Relaxed crystal structures

V2O5 (Pnma), relaxed in r2SCAN+U:
{"group": "Pnma", "cell": {"a": 7.949, "b": 6.459, "c": 7.515}, "sites": [["V", "4c", 0.1747, 0.25, 0.234], ["V", "4c", 0.8806, 0.25, 0.8815], ["O", "4c", 0.7113, 0.25, 0.0221], ["O", "4c", 0.0543, 0.25, 0.0109], ["O", "8d", 0.1235, 0.5315, 0.2476], ["O", "4c", 0.3613, 0.25, 0.1634]]}

V3O7 (P21/c), relaxed in r2SCAN+U:
{"group": "P2_1/c", "cell": {"a": 8.502, "b": 8.477, "c": 8.476, "beta": 90.17}, "sites": [["V", "2a", 0, 0, 0], ["V", "2d", 0.5, 0, 0.5], ["V", "4e", 0.1189, 0.1192, 0.378], ["V", "4e", 0.3802, 0.6223, 0.3815], ["O", "2b", 0.5, 0, 0], ["O", "2c", 0, 0, 0.5], ["O", "4e", 0.0675, 0.1919, 0.897], ["O", "4e", 0.0954, 0.0621, 0.1843], ["O", "4e", 0.1931, 0.6062, 0.4393], ["O", "4e", 0.3071, 0.0988, 0.4308], ["O", "4e", 0.3959, 0.5686, 0.1931], ["O", "4e", 0.4413, 0.6842, 0.9025]]}

HfV5O14 (Pca21), relaxed in r2SCAN+U:
{"group": "Pca2_1", "cell": {"a": 8.676, "b": 17.255, "c": 8.684}, "sites": [["Hf", "4a", 0.0003, 0.3688, 0.0037], ["V", "4a", 0.5034, 0.1172, -0.0058], ["V", "4a", 0.3829, 0.0702, 0.3785], ["V", "4a", 0.6254, 0.1781, 0.6202], ["V", "4a", 0.1068, 0.3073, 0.6138], ["V", "4a", 0.8841, 0.435, 0.3878], ["O", "4a", 0.4295, 0.0782, 0.1925], ["O", "4a", 0.5682, 0.1599, 0.8016], ["O", "4a", 0.5801, 0.0236, 0.9423], ["O", "4a", 0.4255, 0.2164, 0.0473], ["O", "4a", 0.6959, 0.1444, 0.0917], ["O", "4a", 0.3025, 0.0922, 0.9046], ["O", "4a", 0.4975, 0.1326, 0.4885], ["O", "4a", 0.0569, 0.3126, 0.8008], ["O", "4a", 0.9468, 0.425, 0.2059], ["O", "4a", 0.8816, 0.2746, 0.0855], ["O", "4a", 0.1055, 0.4707, 0.9379], ["O", "4a", 0.8006, 0.4061, 0.899], ["O", "4a", 0.2046, 0.3287, 0.0959], ["O", "4a", -0.0015, 0.3762, 0.5101]]}

V3O7 (Pbca), relaxed in r2SCAN+U:
{"group": "Pbca", "cell": {"a": 8.44, "b": 8.503, "c": 8.521}, "sites": [["V", "4a", 0, 0, 0], ["V", "8c", 0.1221, 0.1185, 0.3803], ["O", "4b", 0, 0, 0.5], ["O", "8c", 0.0678, 0.194, 0.8986], ["O", "8c", 0.1035, 0.0625, 0.1934], ["O", "8c", 0.1827, 0.5979, 0.4372]]}

V5O12 (P-1), relaxed in r2SCAN+U:
{"group": "P-1", "cell": {"a": 8.93, "b": 8.936, "c": 8.954, "alpha": 60.91, "beta": 60.88, "gamma": 60.53}, "sites": [["V", "2i", 0.0259, 0.2489, 0.2516], ["V", "2i", 0.1249, 0.6436, 0.1041], ["V", "2i", 0.2555, 0.0162, 0.7582], ["V", "2i", 0.3613, 0.8572, 0.4059], ["V", "2i", 0.4689, 0.5278, 0.2508], ["O", "2i", 0.016, 0.7441, 0.9155], ["O", "2i", 0.0561, 0.4557, 0.1959], ["O", "2i", 0.0633, 0.2222, 0.7718], ["O", "2i", 0.1488, 0.7765, 0.5563], ["O", "2i", 0.2205, 0.8455, 0.9541], ["O", "2i", 0.2206, 0.0754, 0.2783], ["O", "2i", 0.2692, 0.5506, 0.232], ["O", "2i", 0.2833, 0.9643, 0.5879], ["O", "2i", 0.3512, 0.5191, 0.9227], ["O", "2i", 0.4379, 0.0549, 0.7215], ["O", "2i", 0.4392, 0.7339, 0.2615], ["O", "2i", 0.4962, 0.3615, 0.4404]]}

V5O12 (P21/c), relaxed in r2SCAN+U:
{"group": "P2_1/n", "cell": {"a": 8.918, "b": 8.958, "c": 12.523, "beta": 90.7}, "sites": [["V", "4e", 0.244, 0.4683, 0.3751], ["V", "4e", 0.2437, 0.0238, 0.6297], ["V", "4e", 0.4785, 0.2515, 0.0023], ["V", "4e", 0.3979, 0.1192, 0.3586], ["V", "4e", 0.3975, 0.3774, 0.6395], ["O", "4e", 0.0828, 0.0947, 0.1445], ["O", "4e", 0.0934, 0.408, 0.8654], ["O", "4e", 0.3615, 0.1301, 0.0604], ["O", "4e", 0.3707, 0.3902, 0.9358], ["O", "4e", 0.324, 0.0066, 0.2541], ["O", "4e", 0.3138, 0.4928, 0.7415], ["O", "4e", 0.0852, 0.3342, 0.4107], ["O", "4e", 0.0913, 0.1714, 0.5969], ["O", "4e", 0.3197, 0.0737, 0.4712], ["O", "4e", 0.3271, 0.4287, 0.5219], ["O", "4e", 0.3643, 0.2999, 0.3321], ["O", "4e", 0.3629, 0.1934, 0.6647]]}

V4O9 (C2/c), relaxed in r2SCAN+U:
{"group": "C2/c", "cell": {"a": 14.033, "b": 6.971, "c": 10.056, "beta": 126.25}, "sites": [["V", "4c", 0.25, 0.25, 0], ["V", "4e", 0, 0.4784, 0.25], ["V", "8f", 0.1224, 0.1012, 0.1826], ["O", "4a", 0, 0, 0], ["O", "8f", 0.0726, 0.3294, 0.196], ["O", "8f", 0.101, 0.384, 0.9074], ["O", "8f", 0.1643, 0.0362, 0.8451], ["O", "8f", 0.2322, 0.1279, 0.1669]]}

V5O12 (P-1), relaxed in r2SCAN:
{"group": "P-1", "cell": {"a": 8.921, "b": 8.909, "c": 8.983, "alpha": 60.62, "beta": 60.67, "gamma": 60.4}, "sites": [["V", "2i", 0.0251, 0.2486, 0.2498], ["V", "2i", 0.1251, 0.6445, 0.1043], ["V", "2i", 0.2561, 0.0177, 0.7571], ["V", "2i", 0.3636, 0.855, 0.4043], ["V", "2i", 0.4687, 0.5266, 0.2519], ["O", "2i", 0.0084, 0.7488, 0.9189], ["O", "2i", 0.0584, 0.4534, 0.1938], ["O", "2i", 0.0642, 0.2252, 0.7672], ["O", "2i", 0.1563, 0.7719, 0.5614], ["O", "2i", 0.2176, 0.8476, 0.9549], ["O", "2i", 0.2166, 0.0703, 0.2876], ["O", "2i", 0.2711, 0.5479, 0.2315], ["O", "2i", 0.2884, 0.9645, 0.5879], ["O", "2i", 0.349, 0.5238, 0.9185], ["O", "2i", 0.4392, 0.0577, 0.7219], ["O", "2i", 0.4385, 0.7358, 0.2574], ["O", "2i", 0.4939, 0.3618, 0.4447]]}

V5O12 (C2), relaxed in r2SCAN+U:
{"group": "C2", "cell": {"a": 15.493, "b": 8.95, "c": 9.067, "beta": 124.69}, "sites": [["V", "2a", 0, 0, 0], ["V", "2b", 0, 0.0458, 0.5], ["V", "4c", 0.1169, 0.2794, 0.3437], ["V", "4c", 0.1198, 0.7811, 0.8449], ["V", "4c", 0.1397, 0.4178, 0.0031], ["V", "4c", 0.1403, 0.6342, 0.5054], ["O", "4c", 0.0312, 0.7101, 0.3343], ["O", "4c", 0.0318, 0.3358, 0.8366], ["O", "4c", 0.0731, 0.1523, 0.4578], ["O", "4c", 0.074, 0.8839, 0.955], ["O", "4c", 0.0817, 0.1068, 0.1748], ["O", "4c", 0.084, 0.9332, 0.6819], ["O", "4c", 0.1361, 0.6089, 0.9656], ["O", "4c", 0.1366, 0.4357, 0.4714], ["O", "4c", 0.1504, 0.664, 0.6984], ["O", "4c", 0.1535, 0.3873, 0.1967], ["O", "4c", 0.246, 0.7038, 0.5163], ["O", "4c", 0.2488, 0.3368, 0.0149]]}

V5O12 (C2), relaxed in r2SCAN+U:
{"group": "C2", "cell": {"a": 14.675, "b": 3.572, "c": 10.293, "beta": 134.3}, "sites": [["V", "2a", 0, 0, 0], ["V", "4c", 0.1172, 0.7253, 0.4009], ["V", "4c", 0.2208, 0.7624, 0.8423], ["O", "4c", 0.0318, 0.7387, 0.7054], ["O", "4c", 0.0981, 0.768, 0.2072], ["O", "4c", 0.0989, 0.2661, 0.0083], ["O", "4c", 0.1646, 0.2599, 0.4446], ["O", "4c", 0.181, 0.7672, 0.6482], ["O", "4c", 0.229, 0.2593, 0.8985]]}

V5O12 (P-1), relaxed in r2SCAN+U:
{"group": "P-1", "cell": {"a": 6.072, "b": 7.189, "c": 39.96, "alpha": 90.01, "beta": 92.66, "gamma": 107.17}, "sites": [["V", "2i", 0.0522, 0.1375, 0.0401], ["V", "2i", 0.055, 0.6378, 0.0391], ["V", "2i", 0.1042, 0.1503, 0.1318], ["V", "2i", 0.1049, 0.6511, 0.1336], ["V", "2i", 0.1191, 0.6549, 0.2228], ["V", "2i", 0.1256, 0.1549, 0.2226], ["V", "2i", 0.1516, 0.6629, 0.3279], ["V", "2i", 0.1532, 0.163, 0.3283], ["V", "2i", 0.1837, 0.1708, 0.4352], ["V", "2i", 0.1839, 0.6708, 0.4353], ["V", "2i", 0.2154, 0.1787, 0.5423], ["V", "2i", 0.2155, 0.6788, 0.5423], ["V", "2i", 0.2462, 0.6864, 0.6493], ["V", "2i", 0.2479, 0.187, 0.6499], ["V", "2i", 0.2723, 0.6952, 0.7553], ["V", "2i", 0.2806, 0.1943, 0.7545], ["V", "2i", 0.2974, 0.699, 0.8584], ["V", "2i", 0.3004, 0.2001, 0.8582], ["V", "2i", 0.3556, 0.2137, 0.9625], ["V", "2i", 0.3595, 0.7149, 0.9619], ["O", "2i", 0.0101, 0.6216, 0.9715], ["O", "2i", 0.0126, 0.1342, 0.9725], ["O", "2i", 0.0164, 0.8788, 0.1309], ["O", "2i", 0.0174, 0.3803, 0.1303], ["O", "2i", 0.0605, 0.3831, 0.2335], ["O", "2i", 0.0614, 0.8981, 0.233], ["O", "2i", 0.0824, 0.6476, 0.0792], ["O", "2i", 0.0835, 0.1429, 0.0808], ["O", "2i", 0.0889, 0.3974, 0.3389], ["O", "2i", 0.0887, 0.8967, 0.3389], ["O", "2i", 0.1102, 0.153, 0.1809], ["O", "2i", 0.1169, 0.6531, 0.1807], ["O", "2i", 0.1199, 0.4048, 0.4461], ["O", "2i", 0.1198, 0.9049, 0.4461], ["O", "2i", 0.1425, 0.6605, 0.2882], ["O", "2i", 0.1461, 0.1614, 0.2888], ["O", "2i", 0.1514, 0.4127, 0.5531], ["O", "2i", 0.1515, 0.9129, 0.5532], ["O", "2i", 0.1744, 0.1683, 0.3958], ["O", "2i", 0.1746, 0.6685, 0.3958], ["O", "2i", 0.1818, 0.92, 0.6601], ["O", "2i", 0.1829, 0.4212, 0.6604], ["O", "2i", 0.2056, 0.4287, 0.7654], ["O", "2i", 0.2069, 0.1764, 0.5028], ["O", "2i", 0.207, 0.6767, 0.5029], ["O", "2i", 0.2156, 0.9265, 0.7662], ["O", "2i", 0.2363, 0.6833, 0.6098], ["O", "2i", 0.2386, 0.1852, 0.6104], ["O", "2i", 0.2551, 0.4382, 0.8686], ["O", "2i", 0.2563, 0.9388, 0.8682], ["O", "2i", 0.2681, 0.1903, 0.7149], ["O", "2i", 0.272, 0.6952, 0.7159], ["O", "2i", 0.2821, 0.9469, 0.9701], ["O", "2i", 0.2848, 0.4449, 0.9701], ["O", "2i", 0.2956, 0.6966, 0.819], ["O", "2i", 0.3019, 0.2025, 0.8189], ["O", "2i", 0.3439, 0.7119, 0.0241], ["O", "2i", 0.3523, 0.2126, 0.0241], ["O", "2i", 0.3545, 0.2135, 0.923], ["O", "2i", 0.3579, 0.7144, 0.9222], ["O", "2i", 0.3923, 0.2257, 0.1309], ["O", "2i", 0.3925, 0.7246, 0.1296], ["O", "2i", 0.4191, 0.232, 0.2326], ["O", "2i", 0.4256, 0.7301, 0.2346], ["O", "2i", 0.4504, 0.7378, 0.3394], ["O", "2i", 0.4525, 0.2378, 0.3398], ["O", "2i", 0.4842, 0.246, 0.4464], ["O", "2i", 0.4845, 0.7461, 0.4464]]}
